Relaxed structures: Pmmn Cu3Al(021) on P4/nmm BaZrN2(001)

2 cells of Cu3Al(021) on 5 of BaZrN2(001), with [100] along [100]; the film is strained by +0.7% and −0.3% in the plane and −0.1% along its normal. The learned potential PET-MAD placed the film on the substrate, for up to three pairs of terminations. DFT then relaxed up to 6 Å on each side of the interface, with the rest of the substrate held and the rest of the film rigid, and the same atoms of each slab alone.

The interface (24 Al, 30 Ba, 72 Cu, 60 N and 30 Zr atoms), relaxed in r2SCAN+rVV10:
216
Lattice="4.1627 0 0 0 20.8133 0 0 0 50.4" pbc="T T F"
Ba 0.007 2.078 6.926
Ba 0.007 6.241 6.926
Ba 0.007 10.404 6.926
Ba 0.007 14.566 6.926
Ba 0.007 18.729 6.926
N 2.077 4.157 7.275
N 2.077 8.32 7.275
N 2.077 12.483 7.275
N 2.077 16.645 7.275
N 2.077 20.808 7.275
Zr 2.082 -0.002 9.251
Zr 2.082 4.161 9.251
Zr 2.082 8.323 9.251
Zr 2.082 12.486 9.251
Zr 2.082 16.649 9.251
N 2.081 2.079 9.987
N 0.002 4.159 9.985
N 2.081 6.242 9.987
N 0.002 8.322 9.985
N 2.081 10.404 9.987
N 0.002 12.485 9.985
N 2.081 14.567 9.987
N 0.002 16.647 9.985
N 2.081 18.73 9.987
N 0.002 20.81 9.985
Zr 0 2.081 10.708
Zr 0 6.244 10.708
Zr 0 10.406 10.708
Zr 0 14.569 10.708
Zr 0 18.732 10.708
N 0 2.081 12.697
N 0 6.244 12.697
N 0 10.407 12.697
N 0 14.569 12.697
N 0 18.732 12.697
Ba 2.081 0 12.88
Ba 2.081 4.163 12.88
Ba 2.081 8.325 12.88
Ba 2.081 12.488 12.88
Ba 2.081 16.651 12.88
Ba 0 2.081 15.425
Ba 0 6.244 15.425
Ba 0 10.407 15.425
Ba 0 14.569 15.425
Ba 0 18.732 15.425
N 2.081 0 15.608
N 2.081 4.163 15.608
N 2.081 8.325 15.608
N 2.081 12.488 15.608
N 2.081 16.651 15.608
Zr 2.081 0 17.599
Zr 2.081 4.163 17.599
Zr 2.081 8.325 17.599
Zr 2.081 12.488 17.599
Zr 2.081 16.651 17.599
N 0 0 18.334
N 2.081 2.081 18.334
N 0 4.163 18.334
N 2.081 6.244 18.334
N 0 8.325 18.334
N 2.081 10.407 18.334
N 0 12.488 18.334
N 2.081 14.569 18.334
N 0 16.651 18.334
N 2.081 18.732 18.334
Zr 0 2.081 19.067
Zr 0 6.244 19.067
Zr 0 10.407 19.067
Zr 0 14.569 19.067
Zr 0 18.732 19.067
N 0 2.081 21.059
N 0 6.244 21.059
N 0 10.407 21.059
N 0 14.569 21.059
N 0 18.732 21.059
Ba 2.081 0 21.242
Ba 2.081 4.163 21.242
Ba 2.081 8.325 21.242
Ba 2.081 12.488 21.242
Ba 2.081 16.651 21.242
Ba 0 2.081 23.787
Ba 0 6.244 23.787
Ba 0 10.407 23.787
Ba 0 14.569 23.787
Ba 0 18.732 23.787
N 2.081 0 23.97
N 2.081 4.163 23.97
N 2.081 8.325 23.97
N 2.081 12.488 23.97
N 2.081 16.651 23.97
Zr 2.082 0.002 25.942
Zr 2.082 4.168 25.941
Zr 2.082 8.326 25.943
Zr 2.082 12.479 25.973
Zr 2.082 16.667 25.975
N 0.001 4.171 26.642
N 0.001 -0.001 26.659
N 2.082 2.084 26.652
N 2.082 6.252 26.671
N 0.001 8.33 26.653
N 2.082 10.391 26.737
N 0.001 12.459 26.744
N 2.082 14.572 26.67
N 0.001 16.686 26.739
N 2.082 18.752 26.741
Zr 0.001 2.111 27.381
Zr 0.001 6.229 27.392
Zr 0.001 14.577 27.444
Zr 0.001 10.355 27.469
Zr 0.001 18.785 27.479
N 0.002 2.076 29.348
Ba 2.083 0.198 29.375
N 0.002 6.267 29.366
Ba 2.083 8.138 29.41
N 0.002 14.581 29.413
N 0.002 10.161 29.477
N 0.002 18.996 29.489
Ba 2.083 4.189 29.608
Ba 2.083 12.472 29.581
Ba 2.083 16.649 29.643
Cu 0.002 1.739 31.382
Cu 0.003 6.581 31.426
Al 0.002 9.816 31.371
Al 0.002 19.409 31.373
Cu 0.003 14.6 31.469
Cu 0.003 4.151 32.122
Cu 0.003 17.079 32.144
Cu 0.003 12.145 32.177
Cu 2.084 0.144 32.401
Cu 2.085 8.184 32.436
Cu 2.084 10.727 32.544
Al 2.084 2.676 32.595
Cu 2.084 5.564 32.595
Cu 2.084 18.475 32.553
Al 2.084 13.429 32.663
Cu 2.084 15.88 32.667
Cu 0.003 0.305 33.744
Cu 0.003 8.104 33.778
Al 0.003 5.584 34.037
Cu 0.003 2.807 34.107
Cu 0.003 10.639 34.061
Al 0.003 15.793 34.123
Cu 0.003 18.544 34.083
Cu 0.003 13.311 34.227
Cu 2.084 4.16 34.74
Cu 2.084 1.532 34.788
Cu 2.085 6.853 34.762
Al 2.084 9.367 34.76
Cu 2.084 11.973 34.772
Cu 2.084 17.221 34.78
Al 2.084 19.824 34.753
Cu 2.085 14.574 34.877
Cu 0.003 6.813 36.237
Cu 0.003 9.34 36.243
Al 0.003 1.551 36.264
Cu 0.003 4.188 36.26
Al 0.003 11.952 36.299
Cu 0.003 17.21 36.265
Cu 0.003 19.805 36.253
Cu 0.004 14.59 36.369
Cu 2.083 0.289 36.998
Cu 2.085 2.891 36.989
Al 2.084 5.479 36.997
Cu 2.085 8.09 36.998
Cu 2.083 10.696 36.998
Cu 2.085 13.298 36.989
Al 2.084 15.886 36.997
Cu 2.085 18.497 36.998
Cu 0.003 0.256 38.508
Cu 0.004 2.857 38.499
Cu 0.003 5.461 38.501
Al 0.003 8.073 38.501
Cu 0.003 10.663 38.508
Cu 0.004 13.264 38.499
Cu 0.003 15.867 38.501
Al 0.003 18.48 38.501
Al 2.084 1.561 39.185
Cu 2.086 4.17 39.179
Cu 2.084 6.774 39.187
Cu 2.085 9.377 39.19
Al 2.084 11.967 39.185
Cu 2.086 14.576 39.179
Cu 2.084 17.181 39.187
Cu 2.085 19.784 39.19
Cu 0.002 1.562 40.704
Al 0.003 4.182 40.698
Cu 0.002 6.774 40.686
Cu 0.004 9.399 40.708
Cu 0.002 11.969 40.704
Al 0.003 14.589 40.698
Cu 0.002 17.18 40.686
Cu 0.004 19.805 40.708
Cu 2.084 5.474 41.339
Cu 2.084 15.88 41.339
Cu 2.084 0.276 41.351
Cu 2.084 2.877 41.35
Al 2.084 8.072 41.379
Cu 2.084 10.683 41.351
Cu 2.084 13.284 41.35
Al 2.084 18.479 41.379
Cu 0.001 2.881 42.927
Cu 0 5.484 42.925
Cu 0.001 8.073 42.91
Cu 0.001 13.287 42.927
Cu 0 15.891 42.925
Cu 0.001 18.48 42.91
Al 0 0.287 43.016
Al 0 10.694 43.016
Cu 2.082 1.591 43.463
Al 2.08 4.177 43.538
Cu 2.081 6.769 43.485
Cu 2.081 9.365 43.495
Cu 2.082 11.997 43.463
Al 2.08 14.584 43.538
Cu 2.081 17.176 43.485
Cu 2.081 19.772 43.495

The strained slab of Pmmn Cu3Al(021) alone (24 Al and 72 Cu atoms), relaxed in r2SCAN+rVV10:
96
Lattice="4.1627 0 0 0 20.8133 0 0 0 25.6" pbc="T T F"
Cu 0.003 4.214 7.019
Cu 0.003 6.786 7.043
Al 0.003 9.379 7.005
Cu 0.003 14.62 7.019
Cu 0.003 17.193 7.043
Al 0.003 19.786 7.005
Cu 0.003 1.582 7.059
Cu 0.003 11.989 7.059
Al 2.084 2.885 7.492
Al 2.084 13.292 7.492
Cu 2.084 0.29 7.592
Cu 2.085 5.495 7.615
Cu 2.084 8.076 7.609
Cu 2.084 10.697 7.592
Cu 2.085 15.902 7.615
Cu 2.084 18.483 7.609
Al 0.004 5.493 9.142
Al 0.004 15.899 9.142
Cu 0.004 0.289 9.169
Cu 0.004 2.881 9.162
Cu 0.004 8.091 9.198
Cu 0.004 10.696 9.169
Cu 0.004 13.288 9.162
Cu 0.004 18.497 9.198
Cu 2.085 1.61 9.815
Cu 2.085 4.164 9.827
Cu 2.085 6.795 9.847
Al 2.085 9.398 9.825
Cu 2.085 12.017 9.815
Cu 2.085 14.571 9.827
Cu 2.085 17.202 9.847
Al 2.085 19.804 9.825
Al 0.004 1.598 11.35
Cu 0.004 4.193 11.351
Cu 0.004 6.791 11.351
Cu 0.004 9.39 11.356
Al 0.004 12.005 11.35
Cu 0.004 14.6 11.351
Cu 0.004 17.197 11.351
Cu 0.004 19.797 11.356
Cu 2.084 0.303 12.049
Cu 2.086 2.905 12.04
Al 2.085 5.493 12.048
Cu 2.086 8.104 12.049
Cu 2.084 10.71 12.049
Cu 2.086 13.312 12.04
Al 2.085 15.9 12.048
Cu 2.086 18.511 12.049
Cu 0.005 2.871 13.55
Cu 0.005 13.278 13.55
Cu 0.003 0.27 13.559
Cu 0.004 5.475 13.552
Al 0.004 8.088 13.552
Cu 0.003 10.677 13.559
Cu 0.004 15.882 13.552
Al 0.004 18.494 13.552
Al 2.085 1.575 14.235
Cu 2.086 4.184 14.23
Cu 2.084 6.788 14.238
Cu 2.085 9.391 14.24
Al 2.085 11.981 14.235
Cu 2.086 14.59 14.23
Cu 2.084 17.195 14.238
Cu 2.085 19.798 14.24
Al 0.004 4.196 15.749
Cu 0.003 6.788 15.736
Al 0.004 14.603 15.749
Cu 0.003 17.194 15.736
Cu 0.003 1.576 15.755
Cu 0.004 9.413 15.758
Cu 0.003 11.983 15.755
Cu 0.004 19.819 15.758
Cu 2.085 0.29 16.402
Cu 2.084 2.891 16.401
Cu 2.084 5.488 16.39
Al 2.084 8.086 16.429
Cu 2.085 10.697 16.402
Cu 2.084 13.298 16.401
Cu 2.084 15.895 16.39
Al 2.084 18.493 16.429
Cu 0.002 2.895 17.978
Cu 0.001 5.498 17.976
Cu 0.002 8.087 17.96
Cu 0.002 13.301 17.978
Cu 0.001 15.905 17.976
Cu 0.002 18.494 17.96
Al 0.001 0.301 18.066
Al 0.001 10.708 18.066
Cu 2.083 1.605 18.514
Cu 2.082 6.783 18.535
Cu 2.082 9.379 18.545
Cu 2.083 12.012 18.514
Cu 2.082 17.19 18.535
Cu 2.082 19.786 18.545
Al 2.081 4.191 18.589
Al 2.081 14.598 18.589
